Relaxed surfaces of PtBe (P213)

Miller indices refer to the conventional cell with roughly a = 4.5 Å. A slab's termination, or an adsorbate's site, needn't be the most stable one. Unless it was free, the lattice is the bulk crystal's, which may come from another functional.

A (100) slab (12 Be and 12 Pt atoms), relaxed in r2SCAN:
24
Lattice="4.5554 0 0 0 4.5554 0 0 0 26.6023" pbc="T T F"
Pt 4.165 2.709 7.296
Be 1.735 1.85 7.397
Be 4.229 0.478 7.995
Pt 1.863 4.152 8.018
Be 0.475 2.713 9.421
Pt 2.765 1.752 9.463
Be 2.657 4.077 10.287
Pt 0.483 0.459 10.389
Be 1.839 1.854 11.713
Pt 4.06 2.79 11.663
Be 4.134 0.439 12.595
Pt 1.776 4.058 12.676
Pt 2.779 1.781 13.927
Be 0.421 2.717 14.007
Pt 0.495 0.513 14.939
Be 2.716 4.132 14.889
Pt 4.072 2.737 16.213
Be 1.898 1.799 16.316
Pt 1.791 4.03 17.14
Be 4.08 0.435 17.181
Pt 2.692 1.874 18.585
Be 0.326 2.756 18.607
Be 2.821 4.128 19.205
Pt 0.391 0.431 19.306

A (110) slab (16 Be and 16 Pt atoms), relaxed in r2SCAN with the first 12 atoms held:
32
Lattice="4.5554 0 0 0 6.4423 0 0 0 26.5021" pbc="T T F"
Pt 4.058 3.924 11.339
Be 2.704 5.84 11.339
Pt 0.497 0 12.042
Pt 2.775 1.611 12.247
Be 0.426 2.213 12.95
Pt 1.781 4.129 12.95
Be 4.129 4.832 13.552
Be 1.852 0 13.958
Pt 4.058 0.703 14.56
Be 2.704 2.619 14.56
Pt 0.497 3.221 15.263
Pt 2.775 4.832 15.468
Be 1.875 0.316 7.648
Be 0.34 5.06 7.646
Pt 4.128 0.646 8.156
Be 2.772 2.61 8.358
Pt 0.485 3.164 8.719
Pt 2.684 4.857 8.752
Pt 1.832 0.962 9.787
Be 0.467 5.394 9.828
Be 4.158 1.598 10.37
Be 1.859 3.313 10.652
Pt 1.797 0.92 16.127
Be 0.41 5.444 16.19
Be 4.135 1.564 16.777
Be 1.921 3.219 17.138
Pt 4.069 3.91 17.793
Be 2.788 5.87 17.781
Pt 0.528 6.375 18.455
Pt 2.847 1.579 18.669
Be 0.563 2.17 19.001
Pt 1.776 4.095 19.198

A (201) slab (20 Be and 20 Pt atoms), relaxed in r2SCAN:
40
Lattice="4.5554 0 0 0 10.1861 0 0 0 23.0065" pbc="T T F"
Pt 1.764 8.514 7.187
Pt 2.736 5.944 7.349
Be 2.766 3.626 7.426
Be 1.71 0.73 7.506
Pt 0.445 4.255 7.568
Be 4.304 9.474 7.644
Pt 4.065 1.583 7.735
Be 0.496 6.646 7.792
Pt 1.815 2.412 9.144
Be 2.655 7.541 9.129
Be 1.849 4.948 9.341
Pt 2.748 9.947 9.353
Be 4.163 3.208 9.523
Pt 0.44 8.335 9.651
Be 0.394 0.588 9.816
Pt 4.084 5.737 9.792
Be 2.714 1.466 11.184
Pt 1.792 6.467 11.19
Pt 2.781 3.857 11.348
Be 1.837 9.009 11.422
Be 4.114 7.289 11.585
Pt 0.504 2.255 11.658
Be 0.436 4.646 11.822
Pt 4.069 9.831 11.816
Pt 1.807 0.374 13.215
Be 2.672 5.523 13.191
Pt 2.718 7.963 13.355
Be 1.886 2.904 13.483
Be 4.127 1.164 13.666
Pt 0.47 6.351 13.653
Pt 4.093 3.7 13.863
Be 0.377 8.757 13.878
Be 2.773 9.652 15.214
Pt 1.787 4.529 15.272
Pt 2.723 1.857 15.439
Be 2.027 6.824 15.362
Be 3.988 5.381 15.5
Be 0.488 2.485 15.58
Pt 0.459 0.167 15.657
Pt 4.042 7.784 15.819

A (111) slab (16 Be and 16 Pt atoms), relaxed in r2SCAN with the first 14 atoms held:
32
Lattice="6.4423 0 0 3.2211 5.5792 0 0 0 24.4567" pbc="T T F"
Be 3.824 0.348 10.44
Be 1.611 2.094 10.44
Be 4.229 3.137 10.44
Pt 5.74 1.454 11.223
Pt 8.756 4.244 11.223
Pt 4.832 5.461 11.223
Be 6.442 3.719 12.087
Pt 3.221 1.86 12.37
Be 4.832 0.234 13.07
Be 1.008 1.278 13.07
Be 3.824 4.067 13.07
Pt 5.534 2.384 13.853
Pt 8.053 3.601 13.853
Pt 5.74 5.173 13.853
Pt 0 0 7.302
Be 7.023 2.067 8.09
Be 4.721 4.043 8.09
Be 7.583 5.048 8.09
Pt 2.396 0.547 8.543
Pt 4.77 1.801 8.543
Pt 2.497 3.231 8.543
Be 0 0 9.505
Pt 6.442 3.719 9.682
Be 3.221 1.86 14.713
Pt 0 0 14.884
Be 7.067 2.201 15.714
Be 4.815 3.938 15.714
Be 7.445 5.02 15.714
Pt 2.215 0.617 16.477
Pt 4.8 1.61 16.477
Pt 2.648 3.352 16.477
Be 0 0 17.078

A (211) slab (24 Be and 24 Pt atoms), relaxed in r2SCAN with the first 16 atoms held:
48
Lattice="6.4423 0 0 0 7.8902 0 0 0 24.6248" pbc="T T F"
Be 3.824 1.561 10.829
Pt 5.534 7.603 11.006
Pt 0 4.973 11.293
Pt 1.611 0.861 11.411
Be 1.611 3.207 11.411
Be 3.221 6.821 11.646
Be 4.229 4.191 11.759
Pt 5.74 2.343 11.936
Be 0.602 6.821 12.689
Pt 2.313 4.973 12.865
Pt 3.221 2.343 13.153
Be 4.832 0.577 13.271
Pt 4.832 6.121 13.271
Be 0 4.191 13.505
Be 1.008 1.561 13.619
Pt 2.518 7.603 13.795
Pt 5.487 4.951 7.451
Be 3.78 6.412 7.505
Pt 6.403 2.323 7.675
Pt 1.545 6.055 7.741
Be 1.468 0.495 7.93
Be 3.25 4.264 7.992
Pt 5.737 7.563 8.098
Be 4.363 1.508 8.293
Pt 2.351 2.37 9.041
Be 0.62 4.134 9.007
Pt 3.216 7.647 9.377
Pt 4.809 3.455 9.613
Be 4.865 5.844 9.577
Be 0.034 1.528 9.782
Be 1.019 6.817 9.923
Pt 2.521 4.986 10.098
Be 3.822 4.299 14.575
Pt 5.476 2.404 14.739
Pt 6.437 7.629 14.918
Pt 1.562 3.456 15.035
Be 1.641 5.854 15.172
Be 3.212 1.514 15.345
Be 4.207 6.826 15.544
Pt 5.819 5.004 15.863
Be 0.565 1.522 16.412
Pt 2.224 7.652 16.684
Be 4.6 3.164 16.752
Pt 3.184 5.047 16.772
Pt 4.803 0.773 16.962
Be 0.024 6.904 17.021
Be 1.085 4.187 17.107
Pt 2.538 2.351 17.361

A (210) slab (20 Be and 20 Pt atoms), relaxed in r2SCAN:
40
Lattice="4.5554 0 0 0 10.1861 0 0 0 23.9617" pbc="T T F"
Pt 3.978 9.799 7.314
Pt 2.669 7.41 7.481
Be 2.713 1.378 7.975
Be 0.343 3.894 8.033
Be 0.43 7.709 8.191
Be 1.893 5.551 8.422
Pt 0.457 1.809 8.524
Pt 1.711 9.584 8.744
Pt 4.168 5.707 9.023
Pt 2.672 3.384 9.07
Be 4.083 9.93 9.553
Be 2.641 7.568 9.779
Be 0.399 3.583 10.222
Be 1.791 1.277 10.384
Pt 0.412 7.917 10.629
Pt 1.787 5.487 10.736
Pt 3.97 1.682 11.181
Pt 2.711 9.405 11.354
Be 4.098 5.897 11.498
Be 2.635 3.519 11.712
Be 0.357 9.723 12.249
Be 1.82 7.345 12.464
Pt 0.433 3.837 12.608
Pt 1.692 1.373 12.78
Pt 4.065 7.755 13.226
Pt 2.69 5.325 13.333
Be 4.069 1.778 13.578
Be 2.677 9.659 13.74
Be 0.364 5.674 14.183
Be 1.805 3.312 14.409
Pt 1.89 7.535 14.939
Pt 0.394 9.858 14.892
Pt 3.989 3.658 15.218
Pt 2.735 1.247 15.438
Be 4.17 7.691 15.539
Be 2.708 5.533 15.771
Be 2.621 9.348 15.928
Be 0.435 1.678 15.987
Pt 0.391 5.832 16.48
Pt 1.7 3.443 16.648

A (321) slab (36 Be and 36 Pt atoms), relaxed in r2SCAN with the first 30 atoms held:
72
Lattice="7.8902 0 0 2.6301 9.8407 0 0 0 25.065" pbc="T T F"
Pt 7.603 6.039 10.65
Be 9.451 7.555 10.762
Be 4.191 8.566 10.841
Pt 3.491 0.351 10.916
Be 5.837 0.351 10.916
Pt 2.343 2.901 10.993
Pt 7.603 1.955 11.104
Be 4.191 4.614 11.143
Pt 4.973 2.524 11.868
Be 6.821 4.04 11.98
Be 1.561 5.052 12.059
Pt 3.491 6.678 12.133
Be 5.837 6.678 12.133
Pt 10.233 9.227 12.211
Pt 7.603 8.282 12.321
Be 1.561 1.1 12.361
Pt 4.973 8.85 13.085
Be 4.191 0.526 13.197
Be 6.821 1.537 13.276
Pt 0.861 3.163 13.351
Be 3.207 3.163 13.351
Pt 7.603 5.713 13.428
Pt 4.973 4.767 13.539
Be 9.451 7.426 13.578
Pt 2.343 5.336 14.303
Be 4.191 6.852 14.415
Be 6.821 7.863 14.494
Pt 4.973 2.198 14.646
Be 3.207 9.489 14.568
Pt 8.751 9.489 14.568
Pt 0.728 1.078 7.413
Be 9.489 9.291 7.378
Be 3.093 1.114 7.536
Pt 7.573 3.566 7.503
Pt 4.95 2.618 7.565
Be 9.111 5.219 7.752
Be 6.517 7.749 7.888
Pt 2.309 3.228 8.068
Be 6.994 5.601 8.418
Pt 8.687 7.337 8.371
Pt 7.532 9.811 8.458
Be 4.13 4.512 8.576
Pt 4.875 9.018 8.629
Be 3.157 7.413 8.709
Be 6.729 1.754 8.765
Pt 5.066 6.438 9.529
Pt 10.184 9.496 9.478
Be 1.489 1.264 9.576
Be 4.166 2.175 9.608
Be 8.477 3.85 9.685
Pt 6.071 3.886 9.77
Pt 2.381 5.491 9.81
Be 6.746 8.151 10.07
Pt 2.342 1.248 14.666
Be 6.872 3.904 14.77
Pt 7.597 1.703 15.727
Be 1.509 3.291 15.689
Be 4.046 4.249 15.655
Be 8.467 6.006 15.802
Pt 6.095 6.056 15.807
Pt 4.964 8.551 15.933
Pt 2.322 7.594 16.007
Be 4.125 0.389 16.061
Pt 7.604 8.218 16.64
Be 1.603 0.804 16.717
Be 9.493 9.638 16.697
Be 5.743 2.575 16.802
Be 4.092 6.509 16.87
Pt 3.364 2.4 16.99
Pt 7.591 4.149 16.973
Pt 2.298 4.957 17.087
Pt 4.944 4.495 17.677

A (221) slab (28 Be and 28 Pt atoms), relaxed in r2SCAN with the first 21 atoms held:
56
Lattice="6.4423 0 0 3.2211 9.6634 0 0 0 24.6147" pbc="T T F"
Pt 5.74 2.753 10.672
Be 6.442 5.168 10.886
Be 4.229 8.454 10.979
Pt 1.611 1.24 11.1
Be 8.053 7.45 11.263
Pt 5.534 0.068 11.431
Pt 3.221 3.455 11.665
Be 3.824 5.77 11.738
Pt 5.74 7.048 12.19
Be 6.442 9.463 12.405
Be 7.45 3.086 12.498
Pt 8.053 5.534 12.618
Be 4.832 2.082 12.782
Pt 5.534 4.363 12.949
Pt 3.221 7.75 13.184
Be 0.602 0.402 13.257
Pt 2.518 1.679 13.709
Be 3.221 4.094 13.923
Be 7.45 7.381 14.016
Pt 4.832 0.166 14.136
Be 4.832 6.377 14.3
Pt 6.47 0.363 7.28
Be 7.067 2.577 7.536
Pt 2.567 3.816 7.818
Pt 4.795 2.404 8.039
Be 3.164 6.094 8.023
Be 4.39 0.086 8.191
Pt 2.4 1.16 8.314
Be 4.727 8.689 8.454
Pt 6.471 4.554 8.635
Be 7.037 6.793 8.943
Pt 8.958 8.064 9.074
Be 6.454 0.884 9.42
Be 4.291 4.235 9.47
Pt 4.827 6.607 9.487
Be 1.6 3.197 9.812
Pt 2.28 5.452 9.973
Pt 6.464 8.81 10.073
Be 3.81 1.492 10.228
Pt 5.543 8.688 14.447
Pt 6.426 2.377 14.619
Be 6.957 4.742 14.826
Pt 2.576 5.956 15.183
Be 3.248 8.518 15.425
Be 4.22 2.046 15.541
Be 1.565 1.035 15.836
Pt 4.796 4.403 15.769
Pt 2.211 3.292 16.003
Pt 6.439 6.662 16.227
Be 7.079 9.034 16.251
Be 4.226 6.576 16.696
Pt 5.796 0.706 16.765
Be 6.472 2.989 16.75
Be 7.921 5.188 17.001
Pt 4.828 8.799 17.114
Pt 8.731 7.691 17.305
